Relaxed structures from a DFT study of these cases:
- an In vacancy with added H near the interface of amorphous HfO2 on amorphous In2O3
- an In vacancy near the interface of amorphous HfO2 on amorphous In2O3

They can include metastable forms and reference structures, such as a clean host or a free molecule. Learned potentials proposed many of the starting structures, and made any amorphous part.

A periodic cell (Hf40In51O158, net moment 1 μB), relaxed in r2SCAN:
249
Lattice="11 0 0 0 11 0 0 0 26.2338" pbc="T T T"
O 10.854 9.462 0.012
Hf 7.699 8.12 0.235
O 5.836 9.458 0.238
Hf 5.58 5.486 0.33
O 9.508 7.119 0.263
O 1.054 0.789 0.539
O 10.973 4.517 0.462
In 1.836 5.593 0.509
O 3.875 6.431 0.537
In 9.793 0.187 0.644
O 7.733 0.831 0.718
O 2.702 3.629 0.976
O 2.696 9.592 1.149
In 0.744 2.79 1.309
In 5.761 0.334 1.4
In 4.34 8.306 1.368
O 3.803 1.246 1.598
O 6.476 7.15 1.62
O 8.633 9.303 1.702
O 9.887 1.919 1.915
In 10.674 8.328 1.899
In 7.951 2.899 2.064
O 5.624 4.574 2.084
O 1.479 7.15 2.062
In 2.132 0.143 2.466
O 6.144 2.003 2.641
In 4.227 3.067 2.715
O 8.343 4.836 2.789
O 1.132 5.039 2.868
O 0.204 10.162 3.02
O 1.402 2.015 3.202
O 5.664 10.187 3.211
O 4.242 7.628 3.331
In 6.585 5.884 3.43
In 7.488 9.2 3.419
In 10.177 5.284 3.595
O 10.103 7.408 3.712
In 2.509 6.494 3.863
In 10.28 1.448 3.964
O 3.578 4.569 4.144
O 8.268 2.153 4.151
O 7.249 7.515 4.496
O 2.653 10.613 4.489
In 6.354 0.987 4.585
O 10.581 3.446 4.646
In 1.707 3.617 4.622
O 4.341 2.094 4.654
In 4.229 9.103 4.894
In 0.773 9.613 5.033
O 7.949 10.497 4.961
O 2.187 8.089 5.228
O 6.545 4.928 5.369
O 1.442 5.536 5.634
In 9.088 7.429 5.587
O 10.675 0.409 5.686
In 8.327 3.559 5.732
O 9.406 5.417 5.712
In 4.925 3.654 5.939
O 5.06 10.798 6.029
In 3.174 0.894 6.126
O 6.7 2.285 6.328
O 4.568 7.605 6.281
O 1.798 2.523 6.381
O 10.416 8.829 6.487
In 8.877 10.283 6.803
In 6.137 6.476 6.992
In 2.793 6.671 6.983
In 10.994 4.827 7.052
O 7.838 7.79 7.185
O 4.358 5.073 7.34
O 9.697 3.135 7.445
In 0.308 1.553 7.506
O 4.219 2.163 7.568
O 1.832 10.891 7.635
In 5.936 0.9 7.77
O 1.764 4.94 8.241
O 7.333 10.353 8.254
O 10.006 0.184 8.378
O 7.433 5.201 8.432
O 1.754 7.707 8.421
O 10.403 6.227 8.489
In 0.479 9.314 8.542
In 3.192 3.572 8.691
In 8.584 7.061 8.993
O 5.691 7.239 8.98
O 4.653 10.848 9.2
O 1.497 2.179 9.348
In 8.527 3.539 9.345
O 6.999 1.882 9.381
O 9.685 8.859 9.544
In 5.92 9.144 9.506
In 2.655 0.367 9.647
In 1.187 6.129 9.844
In 8.536 0.181 9.963
O 10.32 4.572 9.992
In 6.028 5.407 10.076
O 4.413 4.066 10.269
O 1.421 9.92 10.442
O 9.397 2.033 10.725
In 5.552 1.361 10.862
O 2.905 6.918 10.934
O 7.869 7.48 10.919
In 0.321 2.906 11.038
O 6.62 10.38 10.979
O 7.579 4.352 11.096
O 3.552 1.315 11.332
O 0.27 7.129 11.453
O 1.602 4.558 11.555
In 9.651 8.42 11.631
In 1.959 8.489 11.849
O 5.507 6.178 11.912
O 9.039 10.411 11.937
In 3.631 5.262 11.985
O 6.715 1.508 12.54
In 8.197 2.988 12.498
O 0.864 1.615 12.77
In 7.217 6.8 12.807
O 10.166 3.767 12.908
In 10.992 5.605 12.859
In 2.913 2.256 13.094
In 7.162 10.524 13.102
O 4.418 3.632 13.211
O 0.324 9.155 13.272
In 10.349 0.008 13.42
O 9.279 7.086 13.379
O 6.13 8.691 13.412
O 3.243 8.927 13.448
O 9.185 1.672 14.013
O 3.728 6.062 14.101
O 1.575 3.911 14.251
O 7.196 3.676 14.366
O 3.586 0.918 14.556
Hf 0.082 2.663 14.598
O 6.248 6.279 14.644
O 8.908 9.586 14.592
In 2.193 10.324 14.647
O 0.612 6.415 14.704
Hf 4.533 7.957 14.668
Hf 5.318 4.335 14.85
O 6.863 0.393 15.112
Hf 10.368 8.083 15.075
O 0.503 0.554 15.172
Hf 2.297 5.494 15.477
Hf 7.902 2.208 15.629
O 6.382 8.604 15.612
O 9.678 3.62 15.71
O 1.164 8.84 15.716
O 3.541 3.888 15.962
O 3.842 9.681 16.032
Hf 4.88 0.612 16.16
O 9.041 6.456 16.174
O 5.836 2.573 16.283
O 3.378 7.146 16.311
Hf 8.039 10.049 16.439
Hf 7.088 6.815 16.491
O 9.14 0.788 16.605
O 0.895 2.497 16.609
O 5.682 5.309 16.786
O 9.846 9.021 16.908
Hf 9.345 4.732 17.304
Hf 2.347 8.573 17.316
Hf 0.092 0.836 17.39
O 1.714 5.072 17.386
O 8.021 3.204 17.513
O 6.246 10.808 17.47
O 3.564 1.102 17.581
Hf 2.562 3.142 17.648
O 7.405 8.405 17.666
O 1.309 10.331 18.002
Hf 6.228 3.934 18.051
O 0.778 7.476 18.107
O 7.628 5.617 18.283
O 4.395 3.344 18.586
O 10.59 4.482 18.796
O 8.535 10.261 18.821
Hf 10.169 8.648 18.929
O 10.052 1.584 19.033
O 1.48 1.684 18.963
Hf 6.557 9.715 19.107
O 3.198 9.055 19.164
Hf 1.235 5.833 19.334
Hf 2.893 0.162 19.386
O 5.81 7.905 19.496
O 2.122 3.904 19.637
O 3.174 6.248 19.617
O 9.034 7.304 19.838
O 4.944 10.776 19.9
Hf 0.215 2.951 20.126
O 6.106 4.479 20.101
Hf 7.13 6.434 20.217
Hf 8.945 0.575 20.421
O 10.53 9.997 20.37
Hf 4.075 3.678 20.537
Hf 4.014 7.685 20.539
O 7.203 1.809 20.581
O 0.46 7.521 20.583
O 3.631 1.713 20.818
O 7.181 10.259 21.053
O 0.282 4.957 21.175
O 1.963 10.734 21.231
O 9.58 2.493 21.34
O 8.437 5.158 21.257
Hf 5.621 0.789 21.529
O 5.456 6.626 21.534
Hf 7.459 3.497 21.818
Hf 9.892 6.562 21.827
Hf 0.863 9.127 21.802
O 1.084 2.494 21.994
O 3.181 4.718 22.006
O 7.806 7.583 21.992
O 5.374 2.856 22.146
O 2.77 8.072 22.077
O 9.281 0.148 22.395
O 10.005 8.538 22.663
O 4.264 10.932 22.735
Hf 2.485 1.079 22.816
Hf 8.03 9.567 22.891
Hf 1.301 4.461 23.003
O 6.475 4.777 23.199
O 0.664 6.491 23.171
Hf 10.232 1.792 23.282
Hf 6.476 6.799 23.376
O 6.785 0.301 23.533
O 8.206 2.755 23.496
Hf 4.452 4.383 23.617
O 6.136 8.826 23.609
O 0.811 0.572 23.774
O 3.024 2.804 23.828
O 9.237 6.263 23.886
O 1.155 9.017 23.873
O 10.755 3.665 24.019
O 4.557 6.419 23.995
Hf 2.623 7.297 24.037
O 2.478 5.209 24.518
Hf 5.032 10.3 24.533
Hf 10.459 7.856 24.697
O 8.555 8.993 24.808
O 3.138 0.41 24.878
O 9.392 1.133 25.036
O 3.525 8.895 24.951
Hf 7.453 1.759 25.102
In 9.397 4.755 25.36
O 6.901 6.542 25.406
O 4.989 3.878 25.509
O 5.498 1.119 25.584
O 1.253 7.302 25.625
Hf 1.777 10.085 25.578
In 3.592 2.22 25.88
O 7.85 3.569 26.177

A periodic cell (Hf40In51O158, charge -3), relaxed in r2SCAN:
249
Lattice="11 0 0 0 11 0 0 0 26.2338" pbc="T T T"
O 10.916 9.5 0.053
O 9.519 7.143 0.228
Hf 7.742 8.197 0.226
O 5.885 9.523 0.191
Hf 5.46 5.6 0.281
O 0.009 4.613 0.452
In 9.863 0.257 0.594
O 1.111 0.853 0.553
O 3.837 6.613 0.633
O 7.761 0.863 0.715
In 1.775 5.801 0.769
O 2.739 3.751 0.985
O 2.87 9.724 1.119
In 5.75 0.401 1.348
In 0.805 2.935 1.422
O 3.806 1.341 1.582
In 4.434 8.415 1.623
O 6.491 7.34 1.699
O 8.716 9.347 1.691
O 9.942 1.994 1.835
In 7.984 2.935 2.013
O 5.583 4.711 2.044
In 10.763 8.449 2.017
O 1.551 7.401 2.207
In 2.175 0.19 2.466
O 6.128 2.1 2.552
In 4.193 3.183 2.674
O 8.32 4.854 2.828
O 1.107 4.869 2.878
O 5.621 10.106 3.052
O 0.262 10.261 3.167
O 1.434 2.013 3.273
In 7.48 9.155 3.343
In 6.572 5.966 3.42
In 10.193 5.299 3.586
O 4.337 7.564 3.564
O 9.993 7.393 3.68
In 10.306 1.385 3.859
In 2.413 6.543 3.911
O 8.286 2.095 4.016
O 3.536 4.628 4.178
In 6.392 1.065 4.459
O 2.79 10.614 4.451
O 4.376 2.174 4.567
O 10.473 3.403 4.58
O 7.226 7.569 4.572
In 1.602 3.695 4.69
O 7.956 10.524 4.804
In 4.345 9.123 5.043
O 6.58 5.013 5.335
In 0.993 9.78 5.281
O 2.366 8.129 5.402
In 8.44 3.551 5.6
In 9.126 7.425 5.614
O 10.634 0.482 5.674
O 1.343 5.627 5.667
In 4.913 3.796 5.824
O 9.456 5.417 5.797
O 5.167 10.94 5.91
In 3.251 1.016 6.031
O 6.743 2.414 6.153
O 1.812 2.576 6.417
O 10.46 8.861 6.427
In 8.955 10.395 6.617
O 4.817 8.15 6.864
In 6.211 6.487 6.982
In 2.791 6.739 7.035
O 4.396 5.34 7.142
O 7.888 7.795 7.216
O 9.68 3.013 7.34
O 1.889 10.86 7.315
O 4.299 2.369 7.421
In 10.87 4.911 7.372
In 0.31 1.512 7.476
In 6.023 1.101 7.597
O 7.363 10.489 7.967
O 1.849 5.005 8.218
O 10.116 10.989 8.339
O 7.505 5.055 8.443
O 10.484 6.701 8.439
O 1.951 7.807 8.559
In 0.205 8.927 8.585
In 3.08 3.451 8.689
In 5.77 9.148 8.69
O 4.584 10.903 8.839
In 8.494 6.985 9.077
O 6.103 7.173 9.097
O 1.534 2.008 9.281
O 6.924 1.972 9.283
In 8.601 3.385 9.283
In 2.565 0.104 9.443
O 10.527 4.232 9.608
O 9.429 8.882 9.762
In 1.258 6.101 9.877
In 8.573 10.858 9.906
In 6.105 5.267 10.093
O 4.372 4.068 10.164
O 1.282 9.8 10.369
O 6.568 10.181 10.538
In 5.516 1.133 10.575
O 9.361 1.735 10.645
In 0.302 2.793 10.982
O 3.552 1.06 11.136
O 7.69 4.156 11.145
O 2.937 6.892 11.067
O 8.125 6.896 11.115
O 0.262 7.018 11.449
O 1.671 4.465 11.454
In 9.555 8.201 11.817
In 1.851 8.457 11.883
In 3.693 5.199 11.982
O 5.673 5.811 12.04
O 8.761 10.169 12.163
In 8.199 2.557 12.336
O 6.512 1.277 12.385
O 0.998 1.672 12.741
O 10.138 3.645 12.746
In 6.74 10.256 12.729
In 7.623 5.737 12.79
In 3.04 2.042 12.897
In 0.217 5.397 12.871
O 4.322 3.565 13.229
O 0.076 9.01 13.257
O 9.455 6.705 13.502
O 5.765 8.752 13.491
O 2.991 8.915 13.523
In 9.945 10.69 13.798
O 9.176 1.605 13.958
O 7.163 3.559 14.076
O 1.425 4.029 14.271
O 4.003 6.003 14.265
O 3.595 0.862 14.513
Hf 0.094 2.588 14.515
O 0.922 6.508 14.526
O 6.807 6.032 14.71
In 2.09 10.334 14.702
Hf 5.348 4.362 14.802
Hf 4.48 8.037 14.756
Hf 10.427 7.774 15.041
O 8.896 9.239 15.028
O 0.412 0.494 15.106
O 6.892 0.425 15.205
Hf 7.864 2.273 15.542
Hf 2.381 5.47 15.52
O 9.669 3.671 15.599
O 0.988 8.836 15.795
O 3.532 3.833 15.948
O 3.7 9.73 16.045
Hf 4.873 0.604 16.113
O 5.839 2.65 16.205
O 5.91 8.251 16.159
O 9.332 6.544 16.379
O 3.203 7.153 16.364
O 9.143 0.993 16.515
O 0.909 2.41 16.533
Hf 7.13 6.849 16.531
Hf 8.096 10.251 16.638
O 5.64 5.363 16.75
Hf 9.398 4.696 17.271
Hf 2.276 8.597 17.341
Hf 0.058 0.737 17.433
O 7.984 3.252 17.436
O 1.65 5.042 17.375
O 10.094 9.861 17.358
O 6.059 10.585 17.409
O 3.655 1.184 17.593
Hf 2.529 3.098 17.616
O 7.961 8.461 17.835
O 1.589 10.465 17.903
Hf 6.196 3.994 18.003
O 0.674 7.495 18.149
O 7.632 5.615 18.272
O 4.367 3.426 18.57
O 10.573 4.439 18.817
O 8.144 10.748 18.792
Hf 10.02 8.553 18.864
O 1.481 1.686 18.968
O 10.07 1.57 19.057
Hf 6.471 9.702 19.12
O 3.197 9.028 19.209
Hf 2.917 0.173 19.36
Hf 1.2 5.821 19.355
O 5.837 7.812 19.406
O 2.101 3.9 19.641
O 3.145 6.229 19.618
O 9.059 7.132 19.935
O 4.934 10.79 19.916
Hf 0.226 2.937 20.137
O 6.097 4.485 20.101
Hf 7.136 6.401 20.227
O 10.362 9.898 20.289
Hf 8.884 0.64 20.419
Hf 4.054 3.685 20.526
Hf 4.011 7.65 20.536
O 7.159 1.836 20.642
O 0.486 7.476 20.639
O 3.623 1.727 20.827
O 7.124 10.228 21.089
O 0.282 4.949 21.194
O 1.892 10.75 21.199
O 9.565 2.512 21.338
O 8.404 5.139 21.342
Hf 5.608 0.788 21.567
O 5.47 6.66 21.578
Hf 9.881 6.543 21.849
Hf 0.831 9.117 21.772
Hf 7.412 3.505 21.861
O 1.073 2.495 22.009
O 3.181 4.743 21.993
O 7.803 7.613 21.996
O 2.765 8.044 22.074
O 5.338 2.874 22.185
O 9.291 0.15 22.385
O 10.008 8.539 22.666
O 4.236 10.909 22.727
Hf 2.472 1.075 22.817
Hf 8.04 9.575 22.875
Hf 1.303 4.469 23.037
O 0.611 6.472 23.248
Hf 10.229 1.806 23.266
O 6.46 4.782 23.25
Hf 6.542 6.799 23.415
O 6.767 0.322 23.514
O 8.207 2.751 23.495
Hf 4.428 4.414 23.624
O 6.175 8.825 23.652
O 0.807 0.591 23.784
O 2.98 2.831 23.829
O 9.146 6.306 23.892
O 1.161 9.032 23.855
O 10.734 3.681 24.023
O 4.612 6.436 24.099
Hf 2.634 7.31 24.057
O 2.514 5.245 24.483
Hf 5.049 10.305 24.548
Hf 10.475 7.883 24.71
O 8.606 9.061 24.815
O 3.147 0.446 24.864
O 3.536 8.933 24.895
O 9.386 1.121 24.998
Hf 7.459 1.779 25.103
In 9.421 4.824 25.381
O 4.957 3.932 25.528
O 6.903 6.591 25.478
O 5.493 1.177 25.556
O 1.288 7.364 25.647
Hf 1.833 10.09 25.594
In 3.544 2.268 25.881
O 7.904 3.572 26.148

A periodic cell (Hf40In51O158, charge +4, net moment 1 μB), relaxed in r2SCAN:
249
Lattice="11 0 0 0 11 0 0 0 26.2338" pbc="T T T"
O 0.006 4.426 0.056
O 10.933 9.439 0.084
Hf 5.338 5.506 0.198
Hf 7.755 8.224 0.319
O 5.87 9.471 0.261
O 9.537 7.21 0.402
O 1.129 0.748 0.535
In 9.787 0.164 0.568
O 7.711 0.847 0.644
O 3.809 6.591 0.787
In 1.75 5.739 0.911
O 2.717 3.685 0.976
In 0.765 2.77 1.271
O 2.857 9.578 1.283
In 5.761 0.357 1.378
O 3.791 1.266 1.573
In 4.537 8.387 1.703
O 8.702 9.493 1.724
O 9.911 1.91 1.788
In 7.967 2.87 1.97
O 5.578 4.761 2.026
O 6.644 7.549 2.029
In 10.643 8.439 2.062
O 0.602 4.605 2.432
In 2.196 0.14 2.523
O 1.276 7.194 2.463
O 6.098 2.101 2.56
In 4.212 3.17 2.602
O 8.27 4.689 3.096
O 1.36 1.943 3.242
O 0.267 10.21 3.211
O 5.716 10.171 3.203
In 6.6 5.967 3.444
In 7.574 9.024 3.482
In 10.143 5.53 3.648
O 4.282 7.686 3.707
In 10.29 1.385 3.843
O 9.561 7.629 3.784
O 8.258 1.917 3.965
O 3.345 4.671 4.098
In 2.46 6.684 4.095
In 1.482 3.672 4.435
In 6.348 0.98 4.476
O 4.269 2.197 4.536
O 2.722 10.574 4.566
O 10.38 3.418 4.688
O 7.007 7.54 4.939
O 7.874 10.399 5.001
O 0.854 5.663 5.091
In 4.37 9.215 5.162
In 0.873 9.707 5.221
In 8.265 3.597 5.301
O 6.359 4.957 5.285
O 10.707 0.542 5.702
O 9.1 5.522 5.705
O 2.32 8.12 5.703
In 4.702 3.831 5.771
O 5.083 0.018 6.047
In 3.167 1.075 6.028
In 8.971 7.558 5.952
O 6.727 2.408 6.137
O 1.803 2.771 6.355
O 10.366 8.997 6.571
In 6.136 6.541 6.747
In 8.971 10.677 6.68
In 10.809 4.948 6.826
O 4.777 8.234 7.097
O 4.324 5.429 7.191
O 4.196 2.484 7.448
O 9.732 3.142 7.363
O 1.885 0.023 7.535
In 0.339 1.674 7.452
In 2.956 7.074 7.473
In 5.942 1.281 7.686
O 7.489 7.91 7.669
O 1.63 5.232 7.979
O 10.184 6.56 8.072
O 7.422 10.806 8.128
O 10.14 0.213 8.427
In 2.877 3.693 8.483
O 7.393 5.186 8.512
In 0.361 9.375 8.611
In 5.949 9.239 8.772
O 1.714 7.823 8.912
O 4.694 0.018 9.003
In 8.625 3.438 9.11
In 8.508 6.94 9.223
O 1.425 2.305 9.314
O 6.577 2.522 9.399
In 2.656 0.482 9.527
In 0.628 6.059 9.656
O 5.365 7.299 9.72
O 9.624 8.876 9.727
In 5.952 4.611 9.85
O 10.15 4.55 10.026
In 8.678 10.893 9.98
O 4 4.361 10.131
O 1.387 10.128 10.42
O 9.189 1.983 10.628
In 5.6 1.046 10.742
O 6.713 10.199 10.711
In 0.18 2.941 11.042
O 3.456 7.13 11.05
O 4.908 7.423 11.058
O 3.607 1.328 11.209
O 7.985 7.325 11.17
O 1.473 4.701 11.378
O 0.473 7.147 11.461
O 7.17 4.537 11.565
In 1.989 8.64 11.702
In 9.73 8.36 11.821
In 3.397 5.178 11.987
O 9.056 10.371 12.031
O 6.663 1.4 12.45
In 8.175 2.86 12.435
O 0.888 1.673 12.705
In 7.548 6.183 12.806
O 10.111 3.783 12.86
In 0.129 5.574 12.94
In 2.981 2.159 13.002
O 4.413 3.684 13.091
In 7.211 10.493 13.065
O 0.387 9.137 13.227
O 3.277 9.007 13.33
O 9.444 6.936 13.451
In 10.393 10.956 13.499
O 6.276 8.646 13.699
O 3.593 6.171 13.888
O 9.249 1.652 13.982
O 1.569 3.989 14.109
O 7.266 3.574 14.309
O 6.24 6.127 14.433
O 3.681 0.891 14.474
Hf 0.12 2.679 14.56
Hf 4.406 7.944 14.589
O 9.029 9.502 14.634
In 2.25 10.326 14.654
Hf 5.383 4.15 14.831
O 0.656 6.367 14.826
O 6.988 0.344 15.061
O 0.601 0.585 15.135
Hf 10.433 8.016 15.184
O 6.464 8.573 15.191
Hf 2.356 5.461 15.486
Hf 7.992 2.165 15.638
O 9.705 3.595 15.705
O 1.218 8.845 15.72
O 3.567 3.823 15.855
O 3.915 9.633 15.954
Hf 4.945 0.582 16.13
O 9.047 6.404 16.136
O 5.896 2.53 16.209
O 3.437 7.117 16.232
Hf 7.102 6.743 16.369
O 0.958 2.531 16.548
Hf 8.139 10.039 16.456
O 9.251 0.753 16.589
O 5.735 5.228 16.652
O 9.85 8.887 16.985
Hf 9.365 4.712 17.317
Hf 0.204 0.858 17.388
O 1.844 5.08 17.394
O 7.147 8.395 17.407
Hf 2.399 8.532 17.351
O 6.324 10.833 17.413
O 3.611 1.098 17.49
O 8.05 3.17 17.524
Hf 2.618 3.126 17.64
O 1.399 10.308 17.97
Hf 6.284 3.949 18.058
O 7.618 5.633 18.224
O 0.859 7.467 18.157
O 4.453 3.343 18.549
O 10.653 4.485 18.764
O 8.531 10.162 18.772
O 1.547 1.682 18.907
O 10.113 1.553 19.002
Hf 10.25 8.629 19.03
O 3.348 9.025 19.104
Hf 6.536 9.676 19.063
Hf 2.978 0.125 19.344
Hf 1.301 5.83 19.39
O 2.174 3.887 19.621
O 5.861 7.875 19.559
O 3.223 6.269 19.687
O 9.021 7.316 19.817
O 5.013 10.819 19.829
Hf 0.261 2.941 20.107
O 6.142 4.492 20.1
Hf 7.141 6.435 20.29
Hf 8.946 0.539 20.363
O 10.534 10.04 20.426
Hf 4.121 3.647 20.526
O 7.233 1.807 20.554
O 0.46 7.578 20.661
Hf 4.052 7.688 20.653
O 3.664 1.686 20.813
O 7.186 10.21 21.009
O 2.113 10.619 21.108
O 0.344 4.97 21.161
O 9.612 2.467 21.309
O 8.494 5.141 21.267
Hf 5.682 0.758 21.522
O 5.482 6.643 21.667
Hf 7.508 3.482 21.804
O 1.133 2.485 21.944
Hf 9.918 6.595 21.862
O 3.23 4.677 21.975
O 7.845 7.557 22.014
Hf 0.881 9.244 21.97
O 5.427 2.837 22.136
O 2.756 8.014 22.179
O 9.172 0.163 22.343
Hf 2.543 1.021 22.713
O 4.308 10.869 22.697
O 10.017 8.543 22.754
Hf 8.045 9.536 22.896
Hf 1.34 4.431 22.997
O 0.748 0.255 23.222
Hf 10.274 1.68 23.179
O 6.534 4.751 23.232
O 0.52 6.38 23.311
O 6.795 0.286 23.484
O 8.287 2.825 23.525
Hf 6.626 6.746 23.528
Hf 4.476 4.341 23.595
O 6.186 8.779 23.646
O 3.026 2.739 23.792
O 9.03 6.273 23.929
O 10.839 3.527 24.014
O 1.183 8.888 24.024
Hf 2.651 7.235 24.15
O 4.695 6.321 24.257
O 2.562 5.178 24.422
Hf 5.021 10.226 24.528
O 3.01 0.325 24.788
Hf 10.468 7.796 24.822
O 9.415 1.049 24.938
O 8.581 9.001 24.857
Hf 7.434 1.669 25.04
In 9.214 4.514 25.03
O 3.589 8.83 25.007
O 5.444 1.061 25.52
O 4.94 3.801 25.497
O 6.863 6.588 25.662
In 3.521 2.146 25.838
O 1.302 7.226 25.756
Hf 1.887 9.933 25.756
O 7.818 3.481 26.138

A periodic cell (Hf40In51O158, charge +2, net moment 1 μB), relaxed in r2SCAN:
249
Lattice="11 0 0 0 11 0 0 0 26.2338" pbc="T T T"
O 10.882 9.515 0.023
O 5.832 9.52 0.25
Hf 5.464 5.584 0.267
O 9.511 7.202 0.305
Hf 7.697 8.178 0.252
O 10.934 4.583 0.431
O 1.054 0.865 0.543
O 3.775 6.544 0.516
In 9.813 0.247 0.642
O 7.726 0.872 0.73
In 1.723 5.73 0.734
O 2.688 3.718 0.98
O 2.788 9.746 1.125
In 5.717 0.392 1.376
In 0.74 2.9 1.357
In 4.293 8.348 1.453
O 3.774 1.33 1.587
O 6.388 7.276 1.635
O 8.64 9.361 1.716
O 9.884 2 1.895
In 10.694 8.392 1.937
In 7.926 2.919 2.009
O 5.524 4.688 2.041
O 1.504 7.37 2.13
In 2.118 0.206 2.464
O 6.096 2.083 2.61
In 4.185 3.138 2.678
O 8.236 4.814 2.906
O 1.011 4.86 2.881
O 0.173 10.265 3.079
O 5.585 10.243 3.247
O 1.341 2.011 3.256
In 6.478 5.971 3.407
O 4.215 7.579 3.442
In 7.432 9.241 3.375
In 10.109 5.366 3.57
In 2.332 6.532 3.838
O 10.078 7.494 3.789
In 10.266 1.483 3.929
O 8.233 2.101 4.091
O 3.5 4.566 4.165
In 6.322 1.034 4.542
O 7.174 7.583 4.484
O 2.647 10.62 4.513
In 1.59 3.653 4.613
O 4.333 2.048 4.651
O 10.446 3.487 4.785
In 4.191 9.124 4.887
In 0.753 9.653 5.047
O 7.854 10.521 4.951
O 2.195 8.121 5.346
O 6.379 5.032 5.385
In 8.266 3.607 5.564
O 9.182 5.511 5.626
O 1.313 5.622 5.594
In 8.981 7.545 5.644
O 10.64 0.515 5.717
In 4.757 3.749 5.839
In 3.163 0.933 6.138
O 6.644 2.418 6.232
O 5.041 10.755 6.248
O 1.794 2.561 6.371
O 10.357 8.949 6.511
O 4.579 7.972 6.654
In 8.93 10.55 6.701
In 10.76 4.916 6.911
In 6.026 6.401 7.042
In 2.586 6.773 7.027
O 7.579 7.971 7.139
O 4.146 5.247 7.244
In 0.285 1.665 7.512
O 9.573 3.176 7.473
O 4.169 2.368 7.551
O 1.829 10.916 7.618
In 5.966 1.291 7.826
In 5.614 9.309 7.993
O 10.088 6.499 8.15
O 7.36 10.658 8.141
O 1.515 4.97 8.182
O 10.09 0.187 8.431
In 3.083 3.755 8.647
O 7.263 5.277 8.609
In 0.387 9.332 8.551
O 1.676 7.698 8.657
In 8.325 7.258 8.982
O 5.894 7.506 9.042
O 4.701 10.962 9.118
O 1.473 2.249 9.339
In 8.424 3.627 9.332
O 6.805 2.196 9.503
In 2.644 0.414 9.558
In 0.537 6.052 9.644
O 9.549 8.909 9.683
In 8.612 0.002 9.988
O 4.359 4.468 10.175
O 10.126 4.521 10.169
In 5.969 5.824 10.271
O 1.409 9.985 10.432
O 9.253 1.967 10.715
In 5.497 1.233 10.846
In 0.208 2.892 10.998
O 7.904 7.147 11.112
O 6.738 10.494 11.095
O 3.507 1.352 11.258
O 1.52 4.59 11.402
O 0.459 7.123 11.428
O 7.239 4.46 11.5
O 3.405 6.955 11.464
In 9.664 8.292 11.733
In 1.972 8.578 11.809
In 3.468 4.853 11.998
O 4.81 7.074 11.955
O 9.137 10.323 12.02
O 6.717 1.335 12.526
In 8.244 2.801 12.456
O 0.841 1.622 12.714
In 0.218 5.522 12.897
In 7.789 5.94 12.85
O 10.113 3.788 12.953
In 2.906 2.042 13.14
O 4.514 3.357 13.093
O 0.333 9.036 13.279
In 7.373 10.456 13.253
O 9.52 6.918 13.402
O 3.267 8.945 13.427
In 10.518 10.953 13.423
O 6.347 8.603 13.627
O 9.254 1.586 14.019
O 3.804 5.662 13.977
O 1.6 3.89 14.136
Hf 4.561 7.564 14.094
O 7.261 3.54 14.288
O 6.346 6.082 14.351
O 3.744 0.813 14.553
Hf 0.095 2.652 14.606
O 8.95 9.487 14.659
Hf 5.33 4.124 14.806
O 0.721 6.35 14.771
In 2.352 10.252 14.811
O 0.654 0.548 15.138
Hf 10.459 8.02 15.134
O 6.208 8.546 15.111
O 6.984 0.356 15.162
Hf 2.384 5.429 15.516
Hf 7.982 2.191 15.676
O 9.693 3.616 15.719
O 1.211 8.811 15.764
O 3.559 3.742 15.897
O 3.443 7.188 15.956
O 9.024 6.439 16.08
Hf 4.932 0.582 16.276
O 5.908 2.577 16.259
Hf 7.071 6.806 16.312
O 3.792 9.847 16.392
Hf 8.19 10.092 16.531
O 9.283 0.806 16.614
O 0.942 2.514 16.58
O 5.704 5.295 16.596
O 9.876 8.915 16.953
Hf 9.35 4.762 17.309
Hf 2.478 8.508 17.329
Hf 0.21 0.839 17.435
O 1.883 5.086 17.407
O 7.146 8.454 17.363
O 8.051 3.22 17.541
O 6.385 10.925 17.517
O 3.646 1.202 17.656
Hf 2.611 3.099 17.688
Hf 6.257 4.011 18.01
O 1.379 10.276 18.013
O 0.852 7.429 18.114
O 7.594 5.69 18.168
O 4.43 3.484 18.55
O 10.651 4.488 18.735
O 8.57 10.159 18.778
O 1.516 1.661 18.948
O 10.101 1.55 19.027
Hf 10.284 8.614 18.975
Hf 6.563 9.687 19.093
O 3.237 8.998 19.203
Hf 2.939 0.109 19.409
Hf 1.296 5.821 19.368
O 5.86 7.876 19.493
O 2.155 3.873 19.645
O 3.235 6.247 19.622
O 9.046 7.303 19.767
O 4.984 10.735 19.889
Hf 0.24 2.949 20.133
O 6.184 4.489 20.067
Hf 7.167 6.433 20.235
Hf 8.972 0.546 20.409
O 10.566 9.999 20.392
Hf 4.132 3.67 20.534
O 7.239 1.788 20.568
O 0.486 7.526 20.596
Hf 4.063 7.658 20.606
O 3.683 1.7 20.776
O 7.227 10.232 21.01
O 0.32 4.952 21.146
O 8.494 5.15 21.241
O 2.009 10.714 21.224
O 9.6 2.483 21.318
Hf 5.664 0.779 21.532
O 5.515 6.619 21.574
Hf 7.506 3.485 21.799
Hf 0.903 9.123 21.849
Hf 9.92 6.563 21.855
O 1.11 2.478 21.968
O 3.235 4.723 21.964
O 7.854 7.58 21.971
O 5.418 2.854 22.117
O 2.787 8.025 22.121
O 9.288 0.153 22.376
O 10.029 8.548 22.679
O 4.282 10.929 22.718
Hf 2.519 1.088 22.811
Hf 8.049 9.569 22.886
Hf 1.343 4.464 23.002
O 6.523 4.771 23.188
O 0.624 6.462 23.189
Hf 10.252 1.78 23.272
Hf 6.592 6.778 23.428
O 6.793 0.307 23.482
O 8.24 2.756 23.483
Hf 4.482 4.413 23.603
O 6.167 8.816 23.608
O 0.835 0.549 23.747
O 3.031 2.833 23.794
O 9.166 6.289 23.888
O 1.175 9.002 23.907
O 10.781 3.657 23.986
O 4.661 6.415 24.101
Hf 2.653 7.294 24.119
O 2.542 5.228 24.446
Hf 5.046 10.301 24.533
Hf 10.46 7.879 24.737
O 8.554 9.016 24.81
O 3.152 0.46 24.851
O 9.394 1.111 25.009
O 3.537 8.933 24.957
Hf 7.459 1.764 25.088
In 9.398 4.728 25.295
O 4.984 3.905 25.505
O 6.94 6.551 25.469
O 5.501 1.147 25.552
O 1.23 7.275 25.63
Hf 1.793 10.15 25.578
In 3.564 2.281 25.867
O 7.876 3.551 26.141
